Relaxed structures: Fm-3m NbC(100) on Pnma BeAl2O4(010)

4 cells of NbC(100) on 1 of BeAl2O4(010), with [001] along [001]; the film is strained by +4.8% and −1.4% in the plane and −0.4% along its normal. The learned potential PET-MAD placed the film on the substrate, for up to three pairs of terminations. DFT then relaxed up to 6 Å on each side of the interface, with the rest of the substrate held and the rest of the film rigid, and the same atoms of each slab alone.

The strained slab of Fm-3m NbC(100) alone (24 C and 24 Nb atoms), relaxed in r2SCAN+rVV10:
48
Lattice="4.4146 0 0 0 9.3773 0 0 0 25.6" pbc="T T F"
C 3.018 0.916 7.207
C 0.81 3.26 7.207
C 3.018 5.604 7.207
C 0.81 7.948 7.207
Nb 0.81 0.917 7.37
Nb 3.018 3.261 7.37
Nb 0.81 5.606 7.37
Nb 3.017 7.948 7.37
C 0.81 0.917 9.435
C 3.018 3.259 9.435
C 0.81 5.606 9.435
C 3.018 7.948 9.435
Nb 3.018 0.913 9.491
Nb 0.81 3.262 9.491
Nb 3.018 5.602 9.492
Nb 0.81 7.952 9.492
Nb 0.81 0.919 11.657
C 3.018 0.915 11.701
C 0.81 3.261 11.701
Nb 3.018 3.257 11.657
Nb 0.81 5.607 11.657
C 3.018 5.603 11.701
C 0.81 7.95 11.701
Nb 3.018 7.946 11.657
C 0.81 0.917 13.915
Nb 3.018 0.915 13.915
Nb 0.81 3.259 13.915
C 3.017 3.261 13.915
C 0.81 5.606 13.915
Nb 3.018 5.604 13.915
Nb 0.81 7.948 13.915
C 3.017 7.95 13.915
Nb 0.811 0.917 16.104
Nb 3.018 3.262 16.104
Nb 0.811 5.606 16.104
Nb 3.018 7.95 16.104
C 3.018 0.918 16.167
C 0.81 3.262 16.167
C 3.018 5.607 16.167
C 0.81 7.951 16.167
Nb 3.018 0.919 18.217
Nb 0.81 3.263 18.217
Nb 3.018 5.607 18.217
Nb 0.81 7.952 18.217
C 0.812 0.917 18.423
C 3.019 3.262 18.423
C 0.812 5.606 18.423
C 3.019 7.95 18.423
